Relaxed point defects in K4SbBi3O12 (R3)

Each is one defect in a periodic cell, named by the atoms that it adds and removes. Nearby atoms may have rearranged, and its site needn't be the most stable one. Unless it was free, the lattice is the bulk crystal's, which may come from another functional.

O in place of one Sb atom (Bi9K12O37Sb2, charge -2, atomic moments summing to 0.8 μB), loosely relaxed in r2SCAN:
60
Lattice="-7.0246 -4.0557 -5.7341 -7.0246 4.0557 5.7341 0 8.1114 -5.7341" pbc="T T T"
Sb -4.618 6.715 -7.659
O -2.597 6.651 -7.737
O -7.122 -0.879 -7.569
O -6.468 0.356 -7.31
K -6.997 3.929 -7.289
Bi -3.623 3.28 -6.733
Bi -8.159 7.445 -6.656
O -7.268 1.176 -6.457
O -4.699 5.156 -6.467
O -9.084 5.564 -6.542
O -4.438 7.879 -6.057
O -5.064 -0.353 -5.616
O -9.345 -0.419 -5.457
O -2.212 4.212 -5.536
O -9.738 8.278 -5.482
O -9.352 2.513 -4.972
O -7.062 6.947 -4.89
K -2.264 6.865 -4.903
K -7.081 -1.777 -4.77
O -4.561 2.593 -4.837
Bi -11.586 2.712 -4.774
Bi -5.907 8.755 -4.813
Bi -3.478 0.776 -4.733
K -11.941 6.57 -4.745
K -6.914 1.384 -3.801
K -9.141 5.328 -3.762
K -4.926 5.287 -3.843
Bi -9.426 9.462 -3.756
O -4.53 -2.534 -3.587
O -2.533 9.513 -3.639
O -11.699 0.956 -3.499
O -1.928 1.688 -3.525
O -11.302 3.959 -3.271
O -4.884 7.945 -3.169
O -4.591 0.288 -3.001
O -2.718 4.326 -2.677
O -9.002 0.165 -2.636
O -9.281 7.725 -2.625
O -6.6 -1.44 -2.158
O -11.992 6.598 -2.224
O -2.42 7.167 -2.185
O -4.464 10.572 -2.073
Sb -3.478 8.818 -2.006
K -3.548 2.071 -1.449
K -10.48 2.249 -1.449
K -6.998 8.293 -1.318
Bi -2.429 5.406 -0.956
O -7.077 1.176 -0.785
O -9.537 5.447 -0.767
O -4.528 5.447 -0.724
O -4.514 8.398 -0.431
K -7.027 4.107 -0.303
O -5.051 2.543 0.704
O -9.245 3.132 0.841
O -6.652 6.523 0.76
O -7.202 9.443 1.566
Bi -8.084 7.657 1.852
Bi -3.519 3.322 1.956
O -7.329 1.557 2.182
K -7.058 4.048 3.009

O in place of one Sb atom (Bi9K12O37Sb2, charge -4, atomic moments summing to 0.9 μB), loosely relaxed in r2SCAN:
60
Lattice="-7.0246 -4.0557 -5.7341 -7.0246 4.0557 5.7341 0 8.1114 -5.7341" pbc="T T T"
O -4.535 5.482 -9.222
O -6.574 6.618 -7.815
Sb -10.539 4.868 -7.737
K -6.891 3.802 -7.64
Sb -4.604 6.715 -7.65
O -7.414 1.367 -6.812
O -9.039 5.62 -6.6
O -4.621 5.202 -6.371
O -11.495 4.546 -6.088
O -5.364 -0.527 -5.604
O -2.082 4.202 -5.429
K -12.037 7.11 -4.988
O -9.557 2.546 -4.887
O -4.537 2.521 -4.854
O -7.062 7.025 -4.898
K -2.55 6.806 -4.812
Bi -3.283 0.833 -4.582
K -7.301 -1.955 -4.489
K -6.962 1.343 -4.204
K -9.636 5.403 -3.779
Bi -9.441 9.458 -3.755
Bi -0.648 4.101 -3.685
K -5.103 5.308 -3.694
O -2.644 9.548 -3.686
O -11.766 3.888 -3.256
O -4.695 0.221 -3.123
O -4.96 8.037 -3.142
O -2.735 4.525 -2.779
O -8.956 0.151 -2.721
O -9.086 7.8 -2.562
O -11.677 6.689 -2.345
O -2.475 7.307 -2.155
O -2.595 -1.41 -2.039
K -10.29 2.325 -1.684
K -3.725 2.295 -1.658
K -7.002 8.788 -1.231
O -12.881 2.88 -0.967
Bi -2.381 5.486 -0.999
Bi -8.143 -0.625 -0.949
Bi -10.487 7.386 -0.917
O -7.091 1.221 -0.846
O -12.845 1.519 -0.811
O -9.575 5.35 -0.764
O -4.517 5.464 -0.821
O -4.456 -0.109 -0.413
K -7.081 4.227 -0.044
O -9.717 0.177 0.237
O -2.311 3.639 0.221
O -6.701 6.778 0.459
O -5.052 2.572 0.615
O -9.445 3.024 0.703
Bi -4.695 6.803 0.843
Bi -5.918 0.706 0.891
O -7.218 10.016 1.23
Bi -3.546 3.382 1.874
O -7.355 1.719 2.051
O -4.78 5.013 2.109
O -8.849 5.598 2.334
K -7.046 4.001 3.272
O -4.481 2.569 3.631

K in place of one O atom (Bi9K13O35Sb3, charge +1), loosely relaxed in r2SCAN:
60
Lattice="-7.0246 -4.0557 -5.7341 -7.0246 4.0557 5.7341 0 8.1114 -5.7341" pbc="T T T"
O -9.535 5.529 -9.364
O -6.977 1.15 -9.295
O -9.444 3.176 -7.859
O -5.033 2.406 -7.824
O -7.034 -1.057 -7.718
Sb -5.934 0.652 -7.642
K -7.002 4.102 -7.511
O -9.047 5.594 -6.606
O -7.419 1.573 -6.532
O -4.64 5.101 -6.532
O -11.525 4.48 -6.119
O -4.421 7.814 -6.144
O -5.212 -0.002 -5.914
O -9.752 8.155 -5.46
O -9.304 -0.185 -5.392
O -7.056 6.97 -4.954
O -4.411 2.632 -4.865
K -7.181 -1.656 -4.81
Bi -11.458 2.7 -4.778
K -12.084 6.714 -4.807
K -2.328 6.769 -4.834
K -9.301 5.55 -3.975
K -6.785 1.334 -3.906
K -5.042 5.241 -3.825
Bi -9.436 9.447 -3.84
O -4.564 -2.579 -3.667
O -4.818 7.966 -3.245
O -4.555 0.272 -3.116
O -11.471 3.877 -2.9
O -2.68 4.188 -2.86
O -9.098 0.3 -2.628
O -9.41 7.71 -2.65
O -6.581 -1.387 -2.235
O -2.6 -1.476 -2.12
O -4.503 10.63 -2.071
Sb -4.611 -1.408 -2.021
K -9.067 2.93 -1.988
Sb -3.511 8.89 -2.011
K -6.919 7.923 -1.593
K -3.286 1.919 -1.446
Bi -2.431 5.327 -1.201
Bi -8.156 -0.634 -0.998
K -11.62 1.53 -1.011
O -4.479 5.409 -0.951
O -9.518 5.473 -0.863
Bi -10.532 7.386 -0.929
O -7.093 1.206 -0.842
K -6.854 4.143 0.063
O -8.932 8.264 0.168
O -9.48 2.97 0.531
O -4.919 2.453 0.571
O -6.49 6.663 0.661
Bi -5.869 0.629 0.836
Bi -10.505 4.763 0.889
Bi -3.565 3.337 1.941
Bi -8.017 7.42 1.86
O -8.834 5.48 2.024
O -7.353 1.558 2.079
O -4.878 4.9 2.157
K -7.145 3.854 3.301

K in place of one O atom (Bi9K13O35Sb3, charge +3), loosely relaxed in r2SCAN:
60
Lattice="-7.0246 -4.0557 -5.7341 -7.0246 4.0557 5.7341 0 8.1114 -5.7341" pbc="T T T"
O -9.597 5.489 -9.303
O -5.126 2.378 -7.81
O -7.053 -1.134 -7.722
Sb -6.05 0.626 -7.68
O -2.632 6.692 -7.723
K -7.158 4.072 -7.236
Bi -3.665 3.291 -6.612
O -4.738 5.057 -6.634
O -7.419 1.494 -6.525
O -9.222 5.66 -6.434
O -5.216 -0.075 -5.945
O -4.454 7.738 -5.947
O -2.188 4.197 -5.41
O -9.306 -0.301 -5.342
O -9.624 2.589 -4.876
O -4.704 2.746 -4.784
K -11.839 6.727 -4.8
O -7.178 7.092 -4.792
K -7.023 -1.66 -4.728
Bi -3.836 0.886 -4.662
K -2.058 6.812 -4.723
K -7.304 1.476 -3.889
K -4.884 5.557 -3.947
K -9.161 5.126 -3.752
O -4.456 -2.218 -3.722
Bi -10.581 -0.711 -3.737
Bi -1.208 3.363 -3.733
O -0.099 5.17 -3.568
Bi -9.448 9.353 -3.594
O -11.602 3.976 -3.11
O -5.013 8.068 -3.108
O -4.752 0.459 -2.866
O -9.481 7.565 -2.584
O -9.118 0.224 -2.524
O -2.797 4.107 -2.539
O -6.624 -1.444 -2.096
O -2.57 7.185 -2.141
K -5.183 3.024 -1.962
O -4.557 10.638 -2.043
Sb -4.674 -1.339 -1.9
Sb -3.574 8.884 -1.946
K -10.617 2.154 -1.427
K -7.059 8.166 -1.414
K -2.65 1.488 -0.955
Bi -8.199 -0.624 -0.884
Bi -2.482 5.437 -0.916
O -7.067 1.215 -0.805
O -4.609 5.44 -0.763
O -9.727 5.397 -0.638
O -4.639 8.464 -0.337
K -7.272 4.097 0.229
O -9.746 0.363 0.307
O -4.943 2.514 0.597
O -6.796 6.603 0.701
Bi -5.925 0.713 0.921
Bi -4.72 6.758 0.936
O -7.465 1.831 2.055
O -9.068 5.411 2.135
O -4.801 5.024 2.189
K -6.878 4.046 3.47

K in place of one O atom (Bi9K13O35Sb3, charge -1), loosely relaxed in r2SCAN:
60
Lattice="-7.0246 -4.0557 -5.7341 -7.0246 4.0557 5.7341 0 8.1114 -5.7341" pbc="T T T"
O -9.566 5.463 -9.336
O -7.071 -1.103 -7.753
O -5.127 2.356 -7.833
Sb -6.039 0.618 -7.683
O -6.728 6.665 -7.662
Sb -4.746 6.767 -7.535
O -2.753 6.779 -7.547
K -7.11 4.082 -7.444
O -7.432 1.558 -6.571
Bi -3.628 3.241 -6.597
Bi -8.299 7.516 -6.557
O -9.181 5.567 -6.468
O -4.778 5.014 -6.45
O -5.263 -0.113 -6.062
O -4.589 7.705 -5.79
O -9.267 -0.334 -5.426
O -2.14 4.229 -5.41
O -9.612 2.58 -4.893
O -4.527 2.506 -4.766
K -2.167 6.767 -4.779
Bi -3.638 0.547 -4.664
K -11.892 6.773 -4.741
O -7.263 7.142 -4.703
K -6.992 -1.603 -4.636
K -7.139 1.437 -3.985
K -4.961 5.588 -3.892
Bi -10.531 -0.713 -3.791
Bi -1.212 3.351 -3.762
K -9.222 5.311 -3.701
O -0.088 5.176 -3.584
O -4.749 -2.399 -3.481
O -11.587 3.974 -3.155
O -4.985 8.071 -3.057
O -4.827 0.417 -2.76
O -9.024 0.197 -2.65
O -2.818 4.164 -2.579
O -9.588 7.761 -2.625
O -2.566 7.175 -2.165
O -4.485 10.666 -2.07
K -5.135 2.927 -2.036
Sb -3.553 8.885 -1.953
K -10.424 2.232 -1.52
K -7.144 8.124 -1.493
K -2.713 1.372 -0.995
Bi -2.47 5.433 -0.951
O -4.6 5.447 -0.79
O -9.583 5.48 -0.791
O -7.203 1.303 -0.706
O -4.646 8.497 -0.344
O -9.919 0.207 0.171
K -7.248 4.101 0.269
O -4.856 2.511 0.535
O -6.752 6.629 0.649
Bi -4.712 6.778 0.903
Bi -5.995 0.777 1.008
Bi -9.541 1.462 2.016
O -7.276 1.877 2.21
O -4.756 5.033 2.164
O -8.901 5.466 2.187
K -6.818 4.117 3.51

K in place of one O atom (Bi9K13O35Sb3, charge -3), loosely relaxed in r2SCAN:
60
Lattice="-7.0246 -4.0557 -5.7341 -7.0246 4.0557 5.7341 0 8.1114 -5.7341" pbc="T T T"
O -11.379 6.631 -7.734
K -7.028 4.049 -7.598
O -7.151 1.521 -6.561
Bi -3.476 3.404 -6.623
O -4.661 5.135 -6.529
O -9.12 5.247 -6.415
O -5.007 -0.062 -5.96
O -9.818 8.173 -5.397
K -2.304 6.956 -4.997
K -7.13 -1.634 -4.949
K -11.996 6.616 -4.939
O -7.07 6.962 -4.93
O -4.404 2.657 -4.845
K -6.815 1.292 -3.944
K -9.253 5.6 -3.892
O -4.539 -2.568 -3.681
K -4.825 5.407 -3.746
O -13.85 5.228 -3.606
O -9.406 -2.476 -3.502
O -4.828 8.069 -3.328
O -4.572 0.281 -3.172
O -11.354 3.908 -2.94
O -9.285 0.656 -2.842
O -2.571 4.322 -2.716
O -9.352 7.767 -2.576
O -2.508 7.192 -2.448
O -6.535 -1.421 -2.347
O -11.889 6.502 -2.161
Sb -4.628 -1.386 -2.054
O -2.617 -1.447 -2.117
O -13.884 2.985 -2.02
Sb -3.478 8.838 -2.016
K -8.959 3.028 -1.944
Sb -12.811 4.732 -1.925
K -6.907 7.686 -1.692
K -3.826 2.283 -1.644
K -11.49 1.512 -1.203
Bi -8.304 -0.731 -1.13
O -4.721 5.336 -1.026
Bi -2.404 5.505 -0.987
O -7.097 1.265 -0.885
O -9.427 5.561 -0.802
O -4.445 -0.232 -0.483
O -4.697 8.441 -0.54
K -6.82 4.114 0.091
O -2.351 3.558 0.208
O -8.96 8.377 0.25
O -4.956 2.411 0.649
O -9.341 3.049 0.595
O -6.68 6.653 0.67
Bi -5.96 0.62 0.776
Bi -4.59 6.657 0.846
Bi -10.434 4.797 0.914
Bi -9.428 1.339 1.89
Bi -3.542 3.37 1.898
Bi -8.026 7.527 1.967
O -7.362 1.556 2.134
O -5.072 4.79 2.073
O -8.923 5.599 2.185
K -7.224 3.89 3.284

K in place of one O atom (Bi9K13O35Sb3, charge +2, atomic moments summing to 0.8 μB), loosely relaxed in r2SCAN:
60
Lattice="-7.0246 -4.0557 -5.7341 -7.0246 4.0557 5.7341 0 8.1114 -5.7341" pbc="T T T"
O -9.607 5.498 -9.307
O -5.138 2.38 -7.811
O -6.653 6.644 -7.784
O -7.069 -1.116 -7.737
Sb -6.056 0.626 -7.683
O -2.648 6.695 -7.697
Sb -4.695 6.756 -7.589
K -7.16 4.074 -7.252
Bi -3.656 3.23 -6.579
O -4.735 5.024 -6.591
O -7.443 1.522 -6.547
O -9.236 5.676 -6.429
O -5.263 -0.091 -6.01
O -4.478 7.696 -5.875
O -9.312 -0.31 -5.364
O -2.189 4.212 -5.409
O -9.624 2.594 -4.882
O -4.605 2.582 -4.761
K -11.833 6.735 -4.773
O -7.21 7.11 -4.774
K -7.013 -1.652 -4.722
Bi -3.716 0.673 -4.668
K -2.061 6.798 -4.718
K -7.224 1.442 -3.935
K -4.887 5.566 -3.942
Bi -10.578 -0.694 -3.75
O -4.518 -2.288 -3.66
Bi -1.214 3.363 -3.743
K -9.164 5.143 -3.72
O -0.1 5.18 -3.578
Bi -9.489 9.365 -3.577
O -11.603 3.992 -3.136
O -5.041 8.094 -3.086
O -4.75 0.422 -2.788
O -9.094 0.232 -2.55
O -2.809 4.153 -2.556
O -9.5 7.581 -2.585
O -2.589 7.209 -2.144
K -5.148 2.986 -2.005
O -4.552 10.667 -2.049
Sb -3.585 8.905 -1.946
K -10.561 2.208 -1.466
K -7.093 8.188 -1.41
K -2.673 1.457 -0.975
Bi -8.218 -0.605 -0.875
Bi -2.49 5.446 -0.929
O -7.077 1.229 -0.799
O -4.613 5.446 -0.766
O -9.651 5.414 -0.719
O -4.647 8.489 -0.344
K -7.27 4.133 0.201
O -9.767 0.4 0.295
O -4.952 2.521 0.595
O -6.777 6.632 0.676
Bi -5.947 0.725 0.935
Bi -4.723 6.777 0.925
O -7.492 1.844 2.057
O -4.785 5.042 2.187
O -8.972 5.451 2.164
K -6.879 4.084 3.445

K in place of one Bi atom (Bi8K13O36Sb3, charge -4), loosely relaxed in r2SCAN:
60
Lattice="-7.0246 -4.0557 -5.7341 -7.0246 4.0557 5.7341 0 8.1114 -5.7341" pbc="T T T"
O -7.008 1.207 -9.311
O -4.534 5.53 -9.27
O -9.37 5.472 -9.164
O -5.068 2.447 -7.817
Sb -5.917 0.68 -7.7
O -11.393 6.596 -7.677
Sb -10.517 4.759 -7.626
K -7.114 4.189 -7.329
Bi -3.531 3.387 -6.661
K -8.33 7.349 -6.669
O -7.298 1.456 -6.449
O -4.633 5.115 -6.423
O -9.332 5.134 -6.204
O -9.582 2.528 -4.897
O -4.448 2.657 -4.854
K -2.178 6.991 -4.853
Bi -5.961 8.691 -4.889
K -11.735 6.606 -4.841
K -6.972 -1.399 -4.731
O -6.91 6.907 -4.458
Bi -1.113 3.445 -3.797
Bi -10.448 -0.761 -3.747
K -8.971 5.248 -3.73
K -4.789 5.468 -3.742
K -6.908 1.62 -3.594
O -1.985 1.559 -3.502
O -4.657 0.253 -3.216
O -11.499 4.041 -3.212
O -4.772 8.076 -3.205
O -9 0.399 -3.035
O -2.677 4.277 -2.695
O -9.49 7.659 -2.678
O -6.448 -1.466 -2.199
O -2.521 7.036 -2.207
O -2.586 -1.445 -2.067
O -13.948 3.011 -2.077
Sb -4.603 -1.38 -1.965
K -7.032 7.709 -1.735
K -10.365 2.112 -1.587
K -3.958 2.191 -1.57
Bi -2.383 5.375 -0.918
O -6.759 1.472 -0.84
O -4.547 5.39 -0.811
O -9.481 5.59 -0.794
O -4.856 8.309 -0.464
O -4.343 -0.253 -0.364
O -12.008 3.995 -0.397
K -6.897 3.999 -0.034
O -2.381 3.52 0.072
O -8.997 8.372 0.226
O -10.079 0.363 0.282
O -9.303 3.154 0.669
O -6.763 6.548 0.683
O -4.94 2.472 0.858
Bi -10.494 4.803 0.909
Bi -4.68 6.717 0.897
Bi -9.481 1.367 1.886
O -4.817 5.012 2.131
O -7.403 1.585 2.162
K -7.024 3.986 3.225

K in place of one Bi atom (Bi8K13O36Sb3, charge -3, atomic moments summing to 0.9 μB), loosely relaxed in r2SCAN:
60
Lattice="-7.0246 -4.0557 -5.7341 -7.0246 4.0557 5.7341 0 8.1114 -5.7341" pbc="T T T"
O -7.009 1.211 -9.311
O -4.565 5.551 -9.281
O -9.364 5.48 -9.139
O -5.064 2.445 -7.815
Sb -5.92 0.678 -7.702
O -11.372 6.591 -7.668
Sb -10.535 4.746 -7.644
K -7.103 4.159 -7.314
Bi -3.532 3.384 -6.657
K -8.346 7.344 -6.677
O -7.3 1.456 -6.449
O -4.627 5.129 -6.443
O -9.333 5.13 -6.196
O -9.569 2.563 -4.903
O -4.451 2.659 -4.854
Bi -5.961 8.682 -4.885
K -6.981 -1.395 -4.784
K -11.779 6.594 -4.829
K -2.165 6.974 -4.836
O -6.92 6.899 -4.494
Bi -1.109 3.448 -3.793
K -4.803 5.443 -3.751
Bi -10.448 -0.753 -3.749
K -8.986 5.247 -3.686
K -6.905 1.642 -3.63
O -1.992 1.561 -3.509
O -4.652 0.254 -3.204
O -11.5 4.041 -3.215
O -4.78 8.056 -3.214
O -8.998 0.412 -3.032
O -2.672 4.289 -2.692
O -9.498 7.675 -2.681
O -6.44 -1.476 -2.216
O -2.513 7.054 -2.19
O -2.571 -1.449 -2.073
O -13.947 3.008 -2.075
Sb -4.566 -1.36 -1.954
K -7.034 7.703 -1.728
K -10.364 2.128 -1.59
K -3.953 2.203 -1.574
O -6.766 1.427 -0.857
Bi -2.381 5.376 -0.911
O -4.537 5.395 -0.8
O -9.481 5.588 -0.796
O -4.837 8.311 -0.466
O -4.338 -0.247 -0.362
O -12.008 4 -0.393
K -6.903 3.992 -0.045
O -2.385 3.522 0.083
O -9 8.366 0.225
O -10.099 0.355 0.303
O -9.313 3.144 0.68
O -6.756 6.548 0.686
O -4.946 2.46 0.861
Bi -10.497 4.806 0.907
Bi -4.676 6.715 0.903
Bi -9.463 1.375 1.9
O -4.807 5.006 2.136
O -7.397 1.584 2.154
K -7.021 4.005 3.227

Bi in place of one O atom (Bi10K12O35Sb3, charge +1), loosely relaxed in r2SCAN:
60
Lattice="-7.0246 -4.0557 -5.7341 -7.0246 4.0557 5.7341 0 8.1114 -5.7341" pbc="T T T"
O -4.711 5.511 -9.277
O -5.138 2.298 -7.787
Sb -6.019 0.556 -7.717
O -6.706 6.488 -7.594
Sb -4.741 6.65 -7.634
K -7.118 3.97 -7.4
O -7.4 1.416 -6.524
O -4.586 4.978 -6.5
O -9.207 5.592 -6.509
O -4.609 7.697 -5.958
O -9.573 2.553 -4.911
O -4.329 2.319 -4.808
K -2.251 6.807 -4.813
K -11.949 6.588 -4.706
O -7.49 7.415 -4.674
K -7.172 -1.435 -4.53
K -6.849 1.668 -3.9
K -9.123 5.194 -3.866
Bi -9.594 9.223 -3.94
K -4.914 5.452 -3.822
O -0.042 5.143 -3.606
O -2.591 9.512 -3.63
O -11.558 3.942 -3.203
O -5.047 8.094 -3.178
O -4.882 0.131 -3.034
O -8.882 0.112 -2.856
O -2.73 4.249 -2.733
O -9.586 7.506 -2.719
O -2.594 7.17 -2.188
O -4.522 10.663 -2.121
K -9.63 2.533 -1.975
Sb -3.585 8.879 -2.007
O -2.62 -1.299 -1.939
K -3.662 1.99 -1.652
K -7.135 8.032 -1.601
Bi -8.309 -0.616 -0.976
K -12.264 1.161 -0.99
Bi -2.451 5.403 -0.981
O -9.512 5.304 -0.912
Bi -10.573 7.143 -0.911
O -7.22 1.275 -0.83
O -4.574 5.443 -0.835
O -12.23 3.761 -0.439
O -4.673 8.457 -0.421
O -10.036 0.243 -0.16
K -6.965 4.133 -0.173
O -2.397 3.619 0.157
O -9.09 8.186 0.224
O -4.958 2.54 0.515
O -6.734 6.602 0.594
Bi -5.98 0.795 0.857
Bi -10.61 4.372 0.869
Bi -4.68 6.746 0.854
Bi -3.541 3.325 1.881
Bi -8.181 7.387 1.904
O -7.347 2.245 2.033
O -8.781 5.248 2.147
O -4.727 5.041 2.172
Bi -7.834 3.763 3.352
O -7.06 6.939 3.629

Bi in place of one O atom (Bi10K12O35Sb3, charge +3), loosely relaxed in r2SCAN:
60
Lattice="-7.0246 -4.0557 -5.7341 -7.0246 4.0557 5.7341 0 8.1114 -5.7341" pbc="T T T"
O -7.068 1.098 -9.317
O -4.554 5.486 -9.349
O -5.131 2.314 -7.761
Sb -6.024 0.551 -7.702
O -6.672 6.441 -7.685
Sb -4.726 6.619 -7.659
K -7.14 3.952 -7.204
O -7.414 1.369 -6.493
O -4.573 4.967 -6.548
O -9.264 5.709 -6.467
O -4.467 7.669 -6.009
O -9.6 2.532 -4.871
O -4.333 2.285 -4.782
K -11.974 6.573 -4.684
K -2.167 6.807 -4.721
O -7.468 7.399 -4.717
K -7.267 -1.446 -4.625
K -6.85 1.623 -3.887
K -9.117 5.165 -3.88
K -4.896 5.43 -3.806
Bi -9.529 9.177 -3.811
O -2.648 9.55 -3.6
O -11.57 3.955 -3.193
O -5.063 8.086 -3.176
O -4.815 0.075 -3.067
O -8.963 0.15 -2.803
O -2.729 4.273 -2.719
O -9.451 7.504 -2.676
O -2.583 7.22 -2.129
O -4.591 10.679 -2.077
K -9.615 2.595 -1.991
Sb -3.612 8.901 -1.981
K -3.825 2.097 -1.686
K -7.079 8.117 -1.505
Bi -8.236 -0.607 -1.019
O -7.024 1.167 -0.963
Bi -2.469 5.417 -0.954
K -12.215 1.147 -0.948
O -9.522 5.313 -0.932
Bi -10.588 7.131 -0.858
O -4.591 5.467 -0.829
O -12.23 3.748 -0.427
O -4.664 8.468 -0.39
K -6.959 4.188 -0.348
O -9.831 0.559 -0.044
O -2.497 3.618 0.176
O -9.119 8.187 0.244
O -5.103 2.564 0.605
O -6.764 6.603 0.611
Bi -5.894 0.697 0.789
Bi -10.609 4.35 0.843
Bi -4.707 6.745 0.878
O -7.653 2.136 1.794
Bi -3.613 3.341 1.908
Bi -8.183 7.407 1.933
O -8.822 5.249 2.148
O -4.837 5.022 2.184
Bi -7.784 3.771 3.188
O -9.571 2.587 3.596
O -7.058 6.917 3.639

Bi in place of one O atom (Bi10K12O35Sb3, charge +5), loosely relaxed in r2SCAN:
60
Lattice="-7.0246 -4.0557 -5.7341 -7.0246 4.0557 5.7341 0 8.1114 -5.7341" pbc="T T T"
O -4.548 5.512 -9.398
Sb -6.002 0.624 -7.767
Sb -10.466 4.852 -7.753
O -11.46 6.623 -7.737
Sb -4.621 6.669 -7.72
K -6.998 4.092 -7.629
O -4.655 5.027 -6.576
O -9.045 5.6 -6.573
O -7.294 1.453 -6.496
O -11.44 4.352 -6.068
O -4.404 7.767 -6.085
O -9.254 -0.125 -5.358
O -4.491 2.512 -4.997
K -2.121 6.87 -4.958
O -7.015 7.035 -4.915
K -7.057 -1.405 -4.711
Bi -3.511 0.706 -4.703
K -11.736 6.563 -4.708
K -8.807 5.441 -3.972
K -4.905 5.409 -3.948
Bi -9.444 9.404 -3.824
Bi -10.476 -0.66 -3.716
K -6.876 1.682 -3.675
O -9.501 -2.562 -3.635
O -11.378 1.307 -3.365
O -11.425 4.068 -3.266
O -4.763 0.214 -3.177
O -4.838 8.047 -3.15
O -2.776 4.153 -2.725
O -9.427 7.597 -2.694
O -8.974 0.315 -2.606
O -6.572 -1.449 -2.16
O -2.619 -1.419 -2.184
O -13.989 2.945 -2.141
O -12.092 6.372 -2.136
O -2.409 7.176 -2.128
Bi -10.002 3.196 -1.663
K -6.982 8.221 -1.501
K -3.251 1.85 -1.248
Bi -2.338 5.341 -1.15
Bi -8.088 -0.611 -0.954
Bi -10.593 7.331 -1.017
O -9.578 5.249 -0.932
O -6.992 1.238 -0.827
K -12.105 0.894 -0.706
O -4.379 5.469 -0.666
O -11.855 3.721 -0.64
K -6.832 3.986 -0.484
O -9.73 0.166 0.189
O -9.085 8.202 0.184
O -9.48 3.01 0.507
O -6.787 6.439 0.608
O -4.975 2.653 0.768
Bi -5.832 0.69 0.876
Bi -4.821 6.774 0.879
Bi -8.196 7.419 1.872
O -7.39 1.555 2.071
O -7.024 9.195 2.055
O -8.985 5.518 2.163
K -7.04 3.949 2.851

Bi in place of one O atom (Bi10K12O35Sb3, charge -1), loosely relaxed in r2SCAN:
60
Lattice="-7.0246 -4.0557 -5.7341 -7.0246 4.0557 5.7341 0 8.1114 -5.7341" pbc="T T T"
O -7.035 1.118 -9.344
O -4.644 5.488 -9.3
O -5.083 2.301 -7.829
O -6.712 6.475 -7.66
Sb -4.766 6.647 -7.66
K -7.057 3.972 -7.311
O -9.187 5.547 -6.55
O -7.315 1.394 -6.509
O -4.612 4.964 -6.489
O -4.62 7.723 -6.044
O -9.519 2.533 -4.892
O -4.379 2.321 -4.845
K -2.402 6.819 -4.762
K -11.943 6.6 -4.747
O -7.638 7.22 -4.741
K -7.153 -1.489 -4.553
Bi -9.518 9.219 -3.983
K -6.928 1.627 -3.864
K -9.174 5.209 -3.865
K -5.004 5.363 -3.796
O -2.554 9.453 -3.665
O -11.672 1.018 -3.541
O -11.532 3.948 -3.214
O -4.923 0.117 -3.107
O -4.864 7.877 -3.097
O -8.917 0.046 -2.89
O -2.713 4.283 -2.761
O -9.515 7.555 -2.679
O -2.417 7.137 -2.124
O -4.497 10.574 -2.149
O -2.706 -1.356 -1.972
K -9.662 2.469 -1.972
Sb -12.993 4.616 -1.998
Sb -3.533 8.801 -2.021
K -3.883 2.114 -1.736
K -7.047 8.192 -1.597
Bi -8.336 -0.629 -0.973
K -12.288 1.11 -1.045
Bi -2.386 5.382 -0.965
O -7.387 1.281 -0.89
O -9.499 5.337 -0.904
Bi -10.555 7.176 -0.916
O -4.521 5.438 -0.838
O -12.166 3.713 -0.484
O -4.599 8.439 -0.366
O -10.123 0.206 -0.149
K -7.009 4.117 -0.045
O -2.313 3.589 0.109
O -9.066 8.225 0.208
O -4.935 2.645 0.487
O -6.724 6.625 0.586
Bi -5.987 0.778 0.939
Bi -10.61 4.379 0.864
Bi -4.645 6.722 0.854
Bi -3.544 3.27 1.831
Bi -8.164 7.431 1.894
O -7.387 2.623 2.216
O -8.908 5.385 2.214
Bi -8.048 3.952 3.549
O -7.026 6.96 3.601

Bi in place of one O atom (Bi10K12O35Sb3, charge +2, atomic moments summing to 0.9 μB), loosely relaxed in r2SCAN:
60
Lattice="-7.0246 -4.0557 -5.7341 -7.0246 4.0557 5.7341 0 8.1114 -5.7341" pbc="T T T"
O -4.63 5.496 -9.308
O -5.14 2.307 -7.765
Sb -6.022 0.554 -7.707
O -6.683 6.461 -7.638
Sb -4.727 6.628 -7.643
K -7.136 3.958 -7.287
O -7.408 1.39 -6.505
O -4.583 4.966 -6.519
O -9.234 5.656 -6.49
O -4.54 7.678 -5.978
O -9.584 2.55 -4.897
O -4.331 2.293 -4.788
K -2.204 6.803 -4.772
K -11.948 6.583 -4.685
O -7.487 7.419 -4.699
K -7.216 -1.442 -4.574
K -6.846 1.647 -3.891
K -9.106 5.168 -3.879
Bi -9.551 9.176 -3.871
K -4.903 5.456 -3.813
O -0.043 5.148 -3.593
O -2.617 9.531 -3.619
O -11.563 3.956 -3.199
O -5.062 8.102 -3.174
O -4.847 0.098 -3.048
O -8.904 0.126 -2.849
O -2.731 4.268 -2.73
O -9.525 7.475 -2.686
O -2.591 7.199 -2.162
O -2.591 -1.395 -2.035
K -9.626 2.56 -1.989
Sb -3.597 8.897 -1.997
K -3.766 2.062 -1.681
K -7.109 8.066 -1.549
Bi -8.267 -0.607 -1.009
K -12.253 1.15 -0.973
Bi -2.46 5.413 -0.969
O -7.11 1.222 -0.908
O -9.522 5.295 -0.915
Bi -10.584 7.129 -0.876
O -4.583 5.461 -0.833
O -12.23 3.75 -0.431
O -4.669 8.469 -0.408
K -6.966 4.16 -0.254
O -9.939 0.404 -0.132
O -2.446 3.616 0.155
O -9.106 8.181 0.237
O -5.023 2.557 0.556
O -6.748 6.602 0.609
Bi -5.937 0.75 0.82
Bi -10.611 4.35 0.859
Bi -4.692 6.752 0.866
O -7.51 2.21 1.905
Bi -3.569 3.337 1.888
Bi -8.183 7.398 1.922
O -4.763 5.041 2.179
O -8.812 5.251 2.154
Bi -7.833 3.768 3.286
O -4.547 2.571 3.633
O -7.06 6.928 3.636
